Relaxed structures: InAs0.1875P0.8125/In0.8125Al0.1875As on InAs(001)

Each layer is strained to the substrate's lattice, and an alloy is one quasirandom cell.

A superlattice of the two layers (Al5As29In43P19), relaxed in r2SCAN:
96
Lattice="8.6069 0 0 0 8.6069 0 0 0 34.9464" pbc="T T T"
In 4.321 4.344 0.714
In 8.588 4.329 0.724
In 4.369 8.568 0.679
In 8.539 8.58 0.652
P 2.158 4.337 2.124
As 2.148 8.575 2.108
P 6.448 4.319 2.152
P 6.457 8.592 2.162
In 2.195 2.19 3.549
In 6.416 2.162 3.547
In 2.152 6.419 3.631
In 6.455 6.445 3.597
P 4.31 2.166 5.016
As 8.605 2.166 5.013
P 4.315 6.442 5.033
P 8.596 6.439 5.032
In 4.343 0.002 6.427
In 4.31 4.303 6.473
In 8.603 4.34 6.506
In 8.567 8.568 6.461
P 2.158 4.31 7.911
P 6.45 4.308 7.908
As 2.159 8.602 7.908
P 6.448 8.602 7.907
In 6.458 2.158 9.322
In 6.453 6.449 9.334
In 2.149 2.192 9.368
In 2.154 6.417 9.379
P 4.318 2.165 10.757
P 8.593 2.156 10.772
P 4.317 6.443 10.764
P 8.594 6.45 10.781
In 8.569 0.005 12.2
In 4.313 4.305 12.191
In 8.597 4.298 12.204
In 4.34 8.606 12.151
P 2.158 4.299 13.608
P 6.449 4.306 13.613
P 6.427 8.604 13.638
As 2.178 0.006 13.655
In 6.395 2.168 15.035
In 6.434 6.438 15.049
In 2.217 2.216 15.108
In 2.174 6.394 15.09
P 8.595 6.456 16.449
As 8.58 2.145 16.505
P 4.317 6.343 16.53
P 4.338 2.264 16.584
Al 4.334 4.33 17.863
In 8.567 4.366 17.917
In 8.579 8.538 17.945
In 4.326 8.583 17.871
As 2.263 4.316 19.233
As 6.334 4.416 19.355
As 2.178 8.597 19.375
As 6.42 8.495 19.473
In 2.197 2.198 20.802
In 6.414 2.188 20.813
In 2.203 6.411 20.828
Al 6.405 6.418 20.837
As 8.51 6.441 22.177
As 0.005 2.157 22.257
As 4.404 6.351 22.321
As 4.303 2.252 22.386
In 8.591 4.319 23.742
In 8.59 8.583 23.745
Al 4.32 4.315 23.753
In 4.318 8.59 23.76
As 2.254 4.314 25.137
As 6.352 4.3 25.164
As 6.447 0.002 25.289
As 2.158 8.601 25.259
In 2.195 2.195 26.738
In 6.416 2.194 26.747
In 2.195 6.417 26.729
In 6.413 6.412 26.737
As 8.602 2.17 28.21
As 0.002 6.434 28.181
As 4.314 2.256 28.345
As 4.302 6.353 28.317
Al 4.316 4.321 29.739
In 8.591 4.318 29.729
In 4.324 8.592 29.74
In 8.582 8.59 29.693
As 2.249 4.303 31.114
As 2.137 0.005 31.19
As 6.355 4.404 31.178
As 6.467 8.511 31.278
Al 6.443 6.427 32.639
In 2.169 2.173 32.671
In 6.439 2.185 32.652
In 2.16 6.438 32.66
As 4.414 6.447 34.064
As 8.494 6.423 34.052
As 4.312 2.16 34.189
As 8.599 2.179 34.154
